Relaxed surfaces of TlNaTh2Cu12Al16O48 (Cmmm)

Miller indices refer to the conventional cell with roughly a = 14.3 Å, b = 14.3 Å, c = 7.1 Å. A slab's termination, or an adsorbate's site, needn't be the most stable one. Unless it was free, the lattice is the bulk crystal's, which may come from another functional.

A (110) slab (32 Al, 24 Cu, 2 Na, 96 O, 4 Th and 2 Tl atoms), relaxed in r2SCAN with the first 89 atoms held:
160
Lattice="7.144 0 0 0 10.1011 0 0 0 35.164" pbc="T T F"
O 2.32 1.542 12.195
O 4.824 1.542 12.195
O 1.26 6.638 12.157
O 5.885 6.638 12.157
O 2.226 4.157 12.851
O 4.918 4.157 12.851
O 1.385 9.219 12.856
O 5.759 9.219 12.856
O 0 2.566 13.051
O 3.572 7.67 13.087
Cu 0 0 13.745
Th 3.572 0 13.745
Al 1.729 2.611 13.742
Al 5.415 2.611 13.742
Na 0 5.051 13.745
Cu 3.572 5.051 13.745
Al 1.729 7.49 13.747
Al 5.415 7.49 13.747
O 3.572 2.431 14.402
O 0 7.535 14.438
O 1.385 0.882 14.633
O 5.759 0.882 14.633
O 2.226 5.944 14.638
O 4.918 5.944 14.638
O 1.26 3.463 15.332
O 5.885 3.463 15.332
O 2.32 8.559 15.294
O 4.824 8.559 15.294
O 3.572 0.664 16.176
Al 1.729 5.053 16.184
Al 5.415 5.053 16.184
O 0 5.744 16.229
Al 1.761 0.001 16.302
Al 5.383 0.001 16.302
Cu 0 2.516 16.279
Cu 3.572 2.533 16.262
Cu 0 7.583 16.277
Cu 3.572 7.563 16.257
O 3.572 4.393 16.364
O 0 9.439 16.372
O 1.252 1.543 17.252
O 5.892 1.543 17.252
O 2.32 6.6 17.253
O 4.824 6.6 17.253
O 1.385 4.162 17.913
O 5.759 4.162 17.913
O 2.208 9.217 17.911
O 4.936 9.217 17.911
O 3.572 2.619 18.131
O 0 7.678 18.133
Tl 0 0 18.795
Cu 3.572 0 18.795
Al 1.761 2.493 18.794
Al 5.383 2.493 18.794
Cu 0 5.05 18.795
Th 3.572 5.05 18.795
Al 1.761 7.608 18.797
Al 5.383 7.608 18.797
O 0 2.423 19.457
O 3.572 7.482 19.46
O 2.208 0.884 19.679
O 4.936 0.884 19.679
O 1.385 5.939 19.677
O 5.759 5.939 19.677
O 2.32 3.501 20.337
O 4.824 3.501 20.337
O 1.252 8.558 20.339
O 5.892 8.558 20.339
O 0 0.662 21.218
O 3.572 5.708 21.226
Cu 0 2.518 21.313
Cu 3.572 2.538 21.333
Cu 0 7.585 21.311
Cu 3.572 7.568 21.328
Al 1.761 10.1 21.288
Al 5.383 10.1 21.288
O 0 4.357 21.361
Al 1.729 5.048 21.406
Al 5.415 5.048 21.406
O 3.572 9.437 21.414
O 2.32 1.542 22.296
O 4.824 1.542 22.296
O 1.26 6.638 22.258
O 5.885 6.638 22.258
O 2.226 4.157 22.953
O 4.918 4.157 22.953
O 1.385 9.219 22.957
O 5.759 9.219 22.957
O 0 2.566 23.152
O 2.184 9.155 7.8
O 4.96 9.155 7.8
O 1.418 4.023 7.857
O 5.726 4.023 7.857
O 3.572 2.697 8.13
O 0 7.786 8.087
Tl 0 10.008 8.465
Cu 0 4.98 8.583
Cu 3.572 10.063 8.604
Th 3.572 4.947 8.654
Al 1.846 2.54 8.84
Al 5.298 2.54 8.84
Al 1.687 7.717 8.833
Al 5.457 7.717 8.833
O 0 2.219 9.162
O 3.572 7.389 9.163
O 1.424 5.951 9.384
O 5.72 5.951 9.384
O 2.185 0.864 9.495
O 4.959 0.864 9.495
O 2.311 3.528 10.311
O 4.834 3.528 10.311
O 1.275 8.551 10.352
O 5.869 8.551 10.352
O 3.572 5.698 11.049
O 0 0.663 11.147
Al 1.754 0.021 11.173
Al 5.39 0.021 11.173
Cu 0 2.498 11.178
O 0 4.378 11.178
Cu 3.572 7.577 11.183
Cu 3.572 2.562 11.302
Al 1.734 5.056 11.31
Al 5.41 5.056 11.31
Cu 0 7.605 11.279
O 3.572 9.467 11.288
O 3.572 7.699 23.198
Cu 0 0.021 23.79
Cu 3.572 5.066 23.788
Th 3.572 0.007 23.876
Al 1.741 2.635 23.88
Al 5.403 2.635 23.88
Na 0 5.056 23.891
Al 1.704 7.513 23.86
Al 5.44 7.513 23.86
O 3.572 2.37 24.505
O 0 7.459 24.556
O 1.351 0.902 24.698
O 5.793 0.902 24.698
O 2.251 5.958 24.675
O 4.893 5.958 24.675
O 2.286 8.641 25.438
O 4.858 8.641 25.438
O 1.293 3.533 25.484
O 5.851 3.533 25.484
Al 1.889 5.132 26.24
Al 5.255 5.132 26.24
Al 1.605 0.083 26.338
Al 5.539 0.083 26.338
O 3.572 0.549 26.422
Cu 0 2.584 26.421
Cu 3.572 7.624 26.368
Cu 3.572 2.407 26.48
O 0 5.579 26.492
Cu 0 7.401 26.517
O 3.572 4.281 26.653
O 0 9.298 26.714
O 1.351 1.635 27.227
O 5.793 1.635 27.227
O 2.198 6.698 27.165
O 4.946 6.698 27.165

A (010) slab (32 Al, 24 Cu, 2 Na, 96 O, 4 Th and 2 Tl atoms), relaxed in r2SCAN:
160
Lattice="7.144 0 0 0 14.2852 0 0 0 29.9404" pbc="T T F"
Th 3.572 3.225 7.572
Cu 3.572 0.148 7.764
O 2.259 1.465 7.775
O 4.885 1.465 7.775
O 2.878 12.749 7.775
O 4.266 12.749 7.775
O 1.822 4.219 8.422
O 5.322 4.219 8.422
Cu 0 7.312 8.394
Cu 0 3.85 8.49
O 0 1.996 9.032
O 0 5.67 9.042
O 1.689 10.697 8.993
O 5.455 10.697 8.993
O 0 8.874 9.142
O 0 12.963 9.417
Al 1.719 1.581 9.563
Al 5.425 1.581 9.563
Al 1.799 12.311 9.664
Al 5.345 12.311 9.664
O 3.572 2.403 9.832
Al 1.836 5.495 9.763
Al 5.308 5.495 9.763
O 2.115 7.277 9.82
O 5.029 7.277 9.82
Al 1.77 9.154 9.795
Al 5.374 9.154 9.795
O 2.21 14.188 10.024
O 4.934 14.188 10.024
O 3.572 5.05 10.12
O 3.572 9.338 10.289
O 3.572 12.025 10.313
Cu 3.572 7.258 11.211
O 1.282 2.127 11.29
O 5.862 2.127 11.29
Cu 0 3.482 11.336
Cu 3.572 3.591 11.341
O 1.261 4.845 11.333
O 5.883 4.845 11.333
Cu 3.572 14.162 11.316
Tl 0 14.038 11.376
Na 0 7.258 11.49
O 1.25 9.372 11.515
O 5.894 9.372 11.515
Cu 0 10.688 11.527
O 1.28 11.989 11.505
O 5.864 11.989 11.505
Cu 3.572 10.678 11.551
O 2.202 7.118 12.533
O 4.942 7.118 12.533
O 2.2 14.202 12.589
O 4.944 14.202 12.589
O 3.572 2.25 12.682
O 3.572 4.786 12.769
O 3.572 9.41 12.924
O 3.572 11.912 12.943
Al 1.764 1.681 13.066
Al 5.38 1.681 13.066
Al 1.741 5.399 13.072
Al 5.403 5.399 13.072
Al 1.749 8.815 13.199
Al 5.395 8.815 13.199
Al 1.773 12.456 13.236
Al 5.371 12.456 13.236
O 0 1.155 13.489
O 1.38 3.503 13.615
O 5.764 3.503 13.615
O 0 5.848 13.595
O 0 12.956 13.628
O 0 8.367 13.698
O 1.39 10.659 13.831
O 5.754 10.659 13.831
O 2.312 1.306 14.902
O 4.832 1.306 14.902
Cu 0 3.507 14.869
Th 3.572 3.504 14.877
O 2.308 5.73 14.907
O 4.836 5.73 14.907
Cu 0 14.229 14.947
Cu 0 7.086 14.994
Cu 3.572 7.089 14.964
O 2.312 8.449 15.038
O 4.832 8.449 15.038
O 2.308 12.873 15.033
O 4.836 12.873 15.033
Cu 3.572 14.232 14.977
Cu 0 10.65 15.072
Th 3.572 10.647 15.063
O 1.39 3.516 16.11
O 5.754 3.516 16.11
O 0 1.225 16.242
O 0 5.813 16.312
O 1.38 10.646 16.326
O 5.764 10.646 16.326
O 0 12.99 16.346
O 0 8.298 16.451
Al 1.749 1.673 16.741
Al 5.395 1.673 16.741
Al 1.773 5.314 16.705
Al 5.371 5.314 16.705
Al 1.764 8.824 16.874
Al 5.38 8.824 16.874
Al 1.741 12.542 16.868
Al 5.403 12.542 16.868
O 3.572 2.267 17.017
O 3.572 4.769 16.997
O 3.572 11.928 17.171
O 3.572 9.392 17.258
O 2.2 7.059 17.351
O 4.944 7.059 17.351
O 2.202 14.261 17.407
O 4.942 14.261 17.407
O 1.25 2.229 18.425
O 5.894 2.229 18.425
Cu 0 3.546 18.413
Cu 3.572 3.536 18.389
O 1.28 4.846 18.436
O 5.864 4.846 18.436
Na 0 0.115 18.451
Tl 0 6.895 18.564
Cu 3.572 7.019 18.625
Cu 0 10.625 18.605
Cu 3.572 10.734 18.6
O 1.261 11.988 18.608
O 5.883 11.988 18.608
Cu 3.572 0.115 18.73
O 1.282 9.27 18.651
O 5.862 9.27 18.651
O 3.572 4.882 19.627
O 3.572 2.196 19.652
O 3.572 12.193 19.82
O 2.21 7.046 19.916
O 4.934 7.046 19.916
O 2.115 0.134 20.12
O 5.029 0.134 20.12
Al 1.77 2.012 20.145
Al 5.374 2.012 20.145
O 3.572 9.546 20.109
Al 1.836 12.638 20.177
Al 5.308 12.638 20.177
Al 1.799 5.168 20.276
Al 5.345 5.168 20.276
Al 1.719 8.724 20.378
Al 5.425 8.724 20.378
O 0 5.82 20.524
O 0 1.731 20.798
O 1.689 3.555 20.948
O 5.455 3.555 20.948
O 0 9.139 20.909
O 0 12.813 20.899
Cu 0 0.17 21.546
Cu 0 10.993 21.45
O 1.822 11.361 21.518
O 5.322 11.361 21.518
O 2.878 5.606 22.166
O 4.266 5.606 22.166
Cu 3.572 7.29 22.177
O 2.259 8.608 22.165
O 4.885 8.608 22.165
Th 3.572 10.367 22.369

A (110) slab (32 Al, 24 Cu, 2 Na, 96 O, 4 Th and 2 Tl atoms), relaxed in r2SCAN with the first 88 atoms held:
160
Lattice="7.144 0 0 0 10.1011 0 0 0 35.1663" pbc="T T F"
O 1.252 1.543 12.21
O 5.892 1.543 12.21
O 2.32 6.6 12.211
O 4.824 6.6 12.211
O 1.385 4.162 12.872
O 5.759 4.162 12.872
O 2.208 9.217 12.87
O 4.936 9.217 12.87
O 3.572 2.619 13.089
O 0 7.678 13.092
Tl 0 0 13.754
Cu 3.572 0 13.754
Al 1.761 2.493 13.752
Al 5.383 2.493 13.752
Cu 0 5.051 13.754
Th 3.572 5.051 13.754
Al 1.761 7.608 13.755
Al 5.383 7.608 13.755
O 0 2.423 14.416
O 3.572 7.482 14.418
O 2.208 0.884 14.638
O 4.936 0.884 14.638
O 1.385 5.939 14.636
O 5.759 5.939 14.636
O 2.32 3.501 15.296
O 4.824 3.501 15.296
O 1.252 8.558 15.297
O 5.892 8.558 15.297
O 0 0.662 16.177
O 3.572 5.708 16.184
Al 1.761 10.1 16.247
Al 5.383 10.1 16.247
Cu 0 2.518 16.271
Cu 3.572 2.538 16.292
O 0 4.357 16.32
Cu 0 7.585 16.27
Cu 3.572 7.568 16.287
Al 1.729 5.048 16.365
Al 5.415 5.048 16.365
O 3.572 9.437 16.373
O 1.26 6.638 17.217
O 5.885 6.638 17.217
O 2.32 1.542 17.255
O 4.824 1.542 17.255
O 2.226 4.157 17.911
O 4.918 4.157 17.911
O 1.385 9.219 17.916
O 5.759 9.219 17.916
O 0 2.566 18.111
O 3.572 7.67 18.147
Cu 0 0 18.804
Th 3.572 0 18.804
Al 1.729 2.611 18.802
Al 5.415 2.611 18.802
Na 0 5.051 18.804
Cu 3.572 5.051 18.804
Al 1.729 7.49 18.806
Al 5.415 7.49 18.806
O 3.572 2.431 19.462
O 0 7.535 19.498
O 1.385 0.882 19.693
O 5.759 0.882 19.693
O 2.226 5.944 19.697
O 4.918 5.944 19.697
O 1.26 3.463 20.392
O 5.885 3.463 20.392
O 2.32 8.559 20.354
O 4.824 8.559 20.354
O 3.572 0.664 21.236
Al 1.729 5.053 21.244
Al 5.415 5.053 21.244
Cu 0 2.516 21.339
Cu 3.572 2.533 21.322
O 0 5.744 21.289
Cu 0 7.583 21.337
Cu 3.572 7.563 21.317
Al 1.761 0.001 21.362
Al 5.383 0.001 21.362
O 3.572 4.393 21.424
O 0 9.439 21.432
O 1.252 1.543 22.311
O 5.892 1.543 22.311
O 2.32 6.6 22.313
O 4.824 6.6 22.313
O 1.385 4.162 22.973
O 5.759 4.162 22.973
O 2.208 9.217 22.971
O 4.936 9.217 22.971
O 2.265 3.946 7.781
O 4.879 3.946 7.781
O 1.416 9.031 7.866
O 5.728 9.031 7.866
Na 0 4.915 8.037
O 0 2.565 8.076
O 3.572 7.761 8.172
Cu 3.572 4.917 8.586
Cu 0 9.993 8.606
Th 3.572 9.963 8.603
Al 1.61 2.65 8.843
Al 5.534 2.65 8.843
Al 1.818 7.552 8.896
Al 5.326 7.552 8.896
O 3.572 2.319 9.292
O 0 7.456 9.378
O 1.435 0.835 9.461
O 5.709 0.835 9.461
O 2.165 5.871 9.453
O 4.979 5.871 9.453
O 2.327 8.572 10.341
O 4.817 8.572 10.341
O 1.272 3.45 10.397
O 5.872 3.45 10.397
O 3.572 0.65 11.088
Al 1.733 5.072 11.097
Al 5.411 5.072 11.097
Al 1.763 0.024 11.238
Al 5.381 0.024 11.238
Cu 3.572 2.515 11.184
O 0 5.749 11.227
Cu 0 7.571 11.234
Cu 0 2.535 11.315
O 3.572 4.421 11.289
Cu 3.572 7.596 11.303
O 0 9.456 11.298
O 3.572 2.644 23.211
O 0 7.71 23.222
Cu 3.572 0.012 23.814
Cu 0 5.081 23.782
Th 3.572 5.058 23.846
Al 1.732 2.493 23.873
Al 5.412 2.493 23.873
Al 1.793 7.64 23.88
Al 5.351 7.64 23.88
Tl 0 10.099 23.894
O 0 2.261 24.546
O 3.572 7.415 24.518
O 2.255 0.901 24.72
O 4.889 0.901 24.72
O 1.351 5.959 24.698
O 5.793 5.959 24.698
O 2.275 3.593 25.429
O 4.869 3.593 25.429
O 1.28 8.652 25.448
O 5.864 8.652 25.448
Al 1.929 0.106 26.343
Al 5.215 0.106 26.343
Al 1.605 5.15 26.344
Al 5.539 5.15 26.344
Cu 3.572 2.617 26.385
Cu 0 7.679 26.396
O 3.572 5.566 26.469
O 0 0.5 26.623
Cu 0 2.343 26.637
Cu 3.572 7.428 26.571
O 0 4.28 26.731
O 3.572 9.343 26.733
O 2.189 1.704 27.2
O 4.955 1.704 27.2
O 1.378 6.743 27.19
O 5.766 6.743 27.19

A (001) slab (32 Al, 24 Cu, 2 Na, 96 O, 4 Th and 2 Tl atoms), relaxed in r2SCAN with the first 56 atoms held:
160
Lattice="10.1011 0 0 0.0001 10.1011 0 0 0 28.6556" pbc="T T F"
O 6.6 1.542 12.634
O 8.559 3.501 12.634
O 1.542 6.6 12.634
O 3.501 8.559 12.634
O 9.217 0.884 12.746
O 5.944 4.157 12.728
O 4.157 5.944 12.728
O 0.884 9.217 12.746
Al 2.493 0.001 13.193
Al 0.001 2.493 13.193
Al 5.053 2.611 13.225
Al 7.49 5.048 13.225
Al 2.611 5.053 13.225
Al 5.049 7.49 13.225
Al 10.1 7.608 13.193
Al 7.608 10.1 13.193
O 4.162 0.882 13.569
O 0.882 4.162 13.569
O 9.219 5.939 13.569
O 5.939 9.219 13.569
O 1.543 1.543 13.702
O 3.463 3.463 13.695
O 6.638 6.638 13.695
O 8.558 8.558 13.702
Tl 0 0 14.954
Cu 5.051 0 14.954
O 7.678 0.662 14.954
O 9.439 2.423 14.954
Cu 2.516 2.516 14.954
Cu 7.583 2.518 14.954
O 5.744 2.566 14.954
O 7.535 4.357 14.954
Cu 0 5.051 14.954
Na 5.051 5.051 14.954
O 2.566 5.744 14.954
O 4.357 7.535 14.954
Cu 2.518 7.583 14.954
Cu 7.585 7.585 14.954
O 0.662 7.678 14.954
O 2.423 9.439 14.954
O 1.543 1.543 16.206
O 3.463 3.463 16.214
O 6.638 6.638 16.214
O 8.558 8.558 16.206
O 4.162 0.882 16.339
O 0.882 4.162 16.339
O 9.219 5.939 16.339
O 5.939 9.219 16.339
Al 2.493 0.001 16.716
Al 0.001 2.493 16.716
Al 5.053 2.611 16.683
Al 7.49 5.048 16.683
Al 2.611 5.053 16.683
Al 5.049 7.49 16.683
Al 10.1 7.608 16.716
Al 7.608 10.1 16.716
Tl 0.104 0.104 6.712
Na 5.08 5.08 7.364
O 9.266 2.373 7.737
Cu 7.493 2.463 7.682
O 7.356 4.229 7.735
O 4.229 7.356 7.735
Cu 2.464 7.493 7.682
O 2.374 9.266 7.737
O 7.389 0.627 7.769
O 5.656 2.361 7.771
O 2.361 5.656 7.771
O 0.627 7.389 7.769
Cu 5.565 0.532 8.09
Cu 0.532 5.565 8.09
Cu 2.522 2.522 8.681
Cu 7.578 7.578 8.676
O 1.285 1.285 8.863
O 3.763 3.763 8.921
O 6.347 6.347 8.89
O 8.821 8.821 8.904
O 3.921 1.079 9.045
O 1.079 3.921 9.045
O 8.983 6.126 9.042
O 6.126 8.983 9.042
Al 9.975 2.391 9.409
Al 7.444 4.93 9.413
Al 4.93 7.443 9.413
Al 2.391 9.975 9.409
Al 7.75 0.043 9.564
Al 5.09 2.697 9.585
Al 2.697 5.09 9.585
Al 0.043 7.75 9.564
O 6.535 1.487 10.118
O 8.605 3.556 10.093
O 1.487 6.535 10.118
O 3.556 8.605 10.093
O 9.156 0.964 10.166
O 6.009 4.111 10.153
O 4.111 6.009 10.153
O 0.964 9.156 10.166
Cu 0.021 0.021 11.417
O 2.62 0.667 11.378
O 4.382 2.425 11.371
Cu 2.521 2.521 11.433
Cu 7.571 2.533 11.364
O 0.667 2.62 11.378
O 2.425 4.382 11.371
Th 10.077 5.031 11.394
Cu 5.073 5.073 11.418
O 7.672 5.711 11.379
O 9.428 7.476 11.366
Cu 2.533 7.571 11.364
Cu 7.563 7.562 11.429
O 5.711 7.671 11.379
O 7.476 9.427 11.366
Th 5.031 10.077 11.394
O 9.226 0.876 17.115
O 5.931 4.17 17.147
O 4.17 5.931 17.147
O 0.876 9.226 17.115
O 6.603 1.542 17.384
O 8.559 3.498 17.384
O 1.542 6.603 17.384
O 3.498 8.559 17.384
Cu 2.532 2.532 18.44
Cu 7.569 7.569 18.44
Cu 0 0 18.501
O 2.585 0.683 18.467
O 4.38 2.469 18.464
O 0.683 2.585 18.467
O 2.469 4.38 18.464
Cu 5.051 5.051 18.513
O 7.632 5.722 18.464
O 9.418 7.517 18.467
O 5.722 7.632 18.464
O 7.517 9.418 18.467
Th 5.051 0 18.634
Th 0 5.051 18.634
Cu 7.576 2.525 18.716
Cu 2.525 7.576 18.716
O 9.121 0.98 19.763
O 6.032 4.069 19.791
O 4.069 6.032 19.791
O 0.981 9.121 19.763
O 6.574 1.515 19.999
O 8.586 3.527 19.999
O 1.515 6.574 19.999
O 3.527 8.586 19.999
Al 2.433 0.161 20.265
Al 0.161 2.433 20.265
Al 4.895 2.62 20.263
Al 2.62 4.895 20.263
Al 7.481 5.206 20.263
Al 5.206 7.481 20.263
Al 9.94 7.668 20.265
Al 7.668 9.94 20.265
O 4.029 1.026 20.59
O 1.026 4.029 20.59
O 9.075 6.072 20.59
O 6.072 9.075 20.59
O 1.305 1.305 20.973
O 3.743 3.743 20.972
O 6.358 6.358 20.972
O 8.796 8.796 20.973

A (100) slab (32 Al, 24 Cu, 2 Na, 96 O, 4 Th and 2 Tl atoms), relaxed in r2SCAN with the first 56 atoms held:
160
Lattice="7.144 0 0 0 14.2851 0 0 0 28.6601" pbc="T T F"
Al 1.761 5.381 11.944
Al 5.383 5.381 11.944
Al 1.761 8.904 11.944
Al 5.383 8.904 11.944
Al 1.729 1.726 11.984
Al 5.415 1.726 11.984
Al 1.729 12.559 11.984
Al 5.415 12.559 11.984
O 2.32 3.576 12.322
O 4.824 3.576 12.322
O 2.32 10.709 12.322
O 4.824 10.709 12.322
O 0 2.248 12.441
O 0 12.038 12.441
O 0 4.961 12.462
O 0 9.324 12.462
Na 0 0 13.707
Cu 3.572 0 13.707
O 2.226 1.263 13.707
O 4.918 1.263 13.707
Cu 0 3.582 13.707
Cu 3.572 3.554 13.707
O 2.208 5.892 13.707
O 4.936 5.892 13.707
Tl 0 7.143 13.707
Cu 3.572 7.143 13.707
O 2.208 8.393 13.707
O 4.936 8.393 13.707
Cu 0 10.703 13.707
Cu 3.572 10.731 13.707
O 2.226 13.022 13.707
O 4.918 13.022 13.707
O 0 2.248 14.974
O 0 4.961 14.953
O 0 9.324 14.953
O 0 12.038 14.974
O 2.32 3.576 15.093
O 4.824 3.576 15.093
O 2.32 10.709 15.093
O 4.824 10.709 15.093
Al 1.729 1.726 15.431
Al 5.415 1.726 15.431
Al 1.729 12.559 15.431
Al 5.415 12.559 15.431
Al 1.761 5.381 15.471
Al 5.383 5.381 15.471
Al 1.761 8.904 15.471
Al 5.383 8.904 15.471
O 1.252 7.143 15.89
O 5.892 7.143 15.89
O 1.26 0 15.953
O 5.885 0 15.953
O 3.572 1.388 16.025
O 3.572 5.761 16.029
O 3.572 8.525 16.029
O 3.572 12.897 16.025
O 0 1.848 7.685
O 0 5.294 7.694
O 0 8.991 7.694
O 0 12.437 7.685
O 2.124 3.567 8.076
O 5.02 3.567 8.076
O 2.124 10.719 8.076
O 5.02 10.719 8.076
Al 1.606 1.824 8.397
Al 5.538 1.824 8.397
Al 1.606 5.304 8.4
Al 5.538 5.304 8.4
Al 1.606 8.981 8.4
Al 5.538 8.981 8.4
Al 1.606 12.461 8.397
Al 5.538 12.461 8.397
O 3.572 1.42 8.668
O 3.572 5.72 8.659
O 3.572 8.566 8.659
O 3.572 12.865 8.668
O 1.385 0 8.869
O 5.759 0 8.869
O 1.391 7.143 8.908
O 5.753 7.143 8.908
Cu 3.572 7.143 9.938
Cu 3.572 0 9.955
Th 3.572 3.547 10.023
Th 3.572 10.738 10.023
Cu 0 0 10.15
O 1.348 2.299 10.198
O 5.796 2.299 10.198
Cu 0 3.561 10.222
O 1.347 4.832 10.199
O 5.797 4.832 10.199
Cu 0 7.143 10.165
O 1.347 9.453 10.199
O 5.797 9.453 10.199
Cu 0 10.724 10.222
O 1.348 11.986 10.198
O 5.796 11.986 10.198
O 3.572 1.385 11.28
O 3.572 5.762 11.279
O 3.572 8.523 11.279
O 3.572 12.9 11.28
O 1.243 0 11.513
O 5.901 0 11.513
O 1.239 7.143 11.559
O 5.905 7.143 11.559
Cu 0 3.553 17.233
Cu 0 7.143 17.216
Cu 0 10.732 17.233
Cu 0 0 17.279
Cu 3.572 0 17.304
O 1.392 2.323 17.302
O 5.752 2.323 17.302
Th 3.572 3.536 17.263
O 1.374 4.816 17.277
O 5.77 4.816 17.277
Cu 3.572 7.143 17.29
O 1.374 9.47 17.277
O 5.77 9.47 17.277
Th 3.572 10.749 17.263
O 1.392 11.962 17.302
O 5.752 11.962 17.302
O 3.572 5.684 18.532
O 1.354 7.143 18.463
O 5.79 7.143 18.463
O 3.572 8.601 18.532
O 1.34 0 18.564
O 5.804 0 18.564
O 3.572 1.464 18.583
O 3.572 12.821 18.583
Al 1.701 5.499 19.082
Al 5.443 5.499 19.082
Al 1.701 8.786 19.082
Al 5.443 8.786 19.082
Al 1.79 1.652 19.199
Al 5.354 1.652 19.199
Al 1.79 12.634 19.199
Al 5.354 12.634 19.199
O 2.049 3.609 19.604
O 5.095 3.609 19.604
O 2.049 10.676 19.604
O 5.095 10.676 19.604
O 0 1.863 19.706
O 0 5.356 19.746
O 0 8.93 19.746
O 0 12.422 19.706
Cu 0 3.602 20.001
Cu 0 10.683 20.001
Cu 3.572 4.392 20.577
Cu 3.572 9.893 20.577
O 2.319 5.825 20.873
O 4.825 5.825 20.873
Cu 3.572 7.143 20.923
O 2.319 8.46 20.873
O 4.825 8.46 20.873
Cu 3.572 0 21.027
O 2.192 1.225 20.955
O 4.952 1.225 20.955
O 2.192 13.061 20.955
O 4.952 13.061 20.955
Tl 0 0 21.127
Na 0 7.143 21.246

A (111) slab (32 Al, 24 Cu, 2 Na, 96 O, 4 Th and 2 Tl atoms), relaxed in r2SCAN with the first 64 atoms held:
160
Lattice="10.1011 0 0 -0.0001 12.3721 0 0 0 28.0382" pbc="T T F"
O 8.558 0.537 11.86
O 8.559 6.728 11.857
O 5.939 12.292 12.134
O 5.944 6.138 12.159
Cu 2.518 2.056 12.32
O 4.357 2.095 12.292
Cu 7.585 2.054 12.321
Al 2.611 5.12 12.271
Al 7.49 5.124 12.268
Cu 2.533 8.241 12.32
Cu 7.563 8.238 12.323
O 4.393 8.325 12.261
Al 2.493 11.354 12.337
Al 7.608 11.356 12.335
O 0.662 1.978 12.375
O 0.664 8.171 12.37
O 9.219 4.198 12.502
O 9.217 10.375 12.481
O 6.638 3.554 12.803
O 6.6 9.773 12.77
O 4.157 4.679 13.19
O 4.162 10.852 13.152
O 2.423 0.541 13.392
O 2.431 6.723 13.395
O 1.542 4.198 13.646
O 1.543 10.389 13.643
Al 5.048 3.13 13.678
Tl 0 0 13.774
Cu 5.051 0 13.774
Al 10.1 3.053 13.773
Th 0 6.186 13.774
Cu 5.051 6.186 13.774
Al 0.001 9.32 13.775
O 8.558 1.983 13.905
O 8.559 8.174 13.902
Al 5.053 9.242 13.87
O 7.67 5.649 14.154
O 7.678 11.832 14.156
O 5.939 1.52 14.396
O 5.944 7.693 14.358
O 3.463 8.818 14.745
O 3.501 2.599 14.778
O 0.882 8.174 15.046
O 0.884 1.997 15.067
Al 2.493 1.016 15.213
Al 7.608 1.018 15.211
Cu 2.538 4.135 15.225
Cu 7.568 4.131 15.228
O 9.437 4.201 15.178
Cu 2.516 10.318 15.227
Cu 7.583 10.317 15.228
O 9.439 10.394 15.173
O 5.708 4.047 15.287
Al 2.611 7.249 15.28
Al 7.49 7.252 15.278
O 5.744 10.277 15.256
O 4.162 0.08 15.414
O 4.157 6.234 15.389
O 1.542 5.644 15.691
O 1.543 11.835 15.688
O 9.217 0.553 16.087
O 9.219 6.723 16.073
O 7.482 2.605 16.307
O 7.535 8.815 16.29
Tl 9.179 8.028 6.69
O 9.641 3.988 7.115
O 0.372 12.305 7.064
O 1.639 6.175 7.707
Th 9.885 1.928 7.808
O 8.546 10.064 8.003
Al 0.283 5.161 8.15
O 6.474 3.802 8.174
Al 9.875 11.15 8.209
O 7.709 1.552 8.385
O 7.561 7.671 8.37
Al 5.145 4.746 8.504
O 3.44 4.577 8.721
O 3.408 10.715 8.963
O 1.014 3.949 9.277
Cu 2.57 6.176 9.263
O 9.401 6.15 9.291
O 1.005 10.362 9.255
Cu 7.495 0.002 9.409
O 9.354 0.022 9.428
O 5.686 6.136 9.392
Cu 7.545 6.147 9.353
Al 7.873 9.126 9.409
Cu 2.494 12.181 9.378
Al 7.39 3.03 9.487
O 5.695 12.321 9.51
O 1.535 1.432 9.565
O 4.166 2.247 9.588
Al 2.629 3.077 9.61
Al 2.508 9.209 9.577
O 4.167 8.451 9.656
O 1.596 7.659 9.773
O 9.217 2.615 10.166
O 9.338 8.795 10.34
O 7.515 4.642 10.443
O 7.436 10.782 10.386
Al 0.035 7.2 10.72
O 6.625 8.339 10.689
Al 5.009 1.168 10.76
O 6.589 2.116 10.785
Al 5.012 7.181 10.803
Th 5.059 10.339 10.765
Al 10.077 1.031 10.865
Cu 0.017 4.102 10.869
O 3.492 6.078 10.896
Cu 0.065 10.323 10.906
O 3.497 12.278 10.957
Na 5.047 4.1 11.129
O 2.548 3.559 11.321
O 2.559 9.786 11.316
O 0.89 5.641 11.458
O 0.89 11.867 11.47
O 6.555 0.156 16.576
Al 5.097 5.251 16.646
O 6.609 6.294 16.597
Na 5.063 8.291 16.575
Al 5.111 11.287 16.613
Cu 0.006 1.986 16.743
Cu 10.082 8.183 16.745
O 3.525 4.089 16.772
O 3.52 10.247 16.764
Al 0.006 11.302 16.833
Th 5.057 2.069 16.887
Al 0.023 5.123 16.86
O 2.635 1.547 17.12
O 2.497 7.746 17.099
O 0.825 3.518 17.385
O 0.827 9.707 17.371
O 8.545 11.009 17.844
O 8.573 4.852 17.878
O 4.369 6.36 17.94
Al 2.463 3.292 18.045
Al 7.681 3.253 18.022
O 5.957 4.096 18.015
Al 2.492 9.341 17.966
Al 7.607 9.389 17.997
Cu 7.738 0.349 18.094
Cu 2.555 6.247 18.127
Cu 7.712 6.517 18.111
O 6.004 10.329 18.052
O 0.803 6.135 18.188
O 4.412 12.246 18.189
O 0.797 12.342 18.154
Cu 2.552 12.371 18.163
O 9.066 1.986 18.262
O 9.023 8.165 18.274
O 6.773 1.756 18.637
O 6.67 7.899 18.748
O 3.916 2.739 18.97
Cu 4.441 10.549 18.976
O 2.641 4.764 19.207
O 3.986 8.755 19.166
O 2.635 10.805 19.175
Al 5.064 7.303 19.271
Cu 4.506 4.386 19.455
O 5.123 5.874 20.278
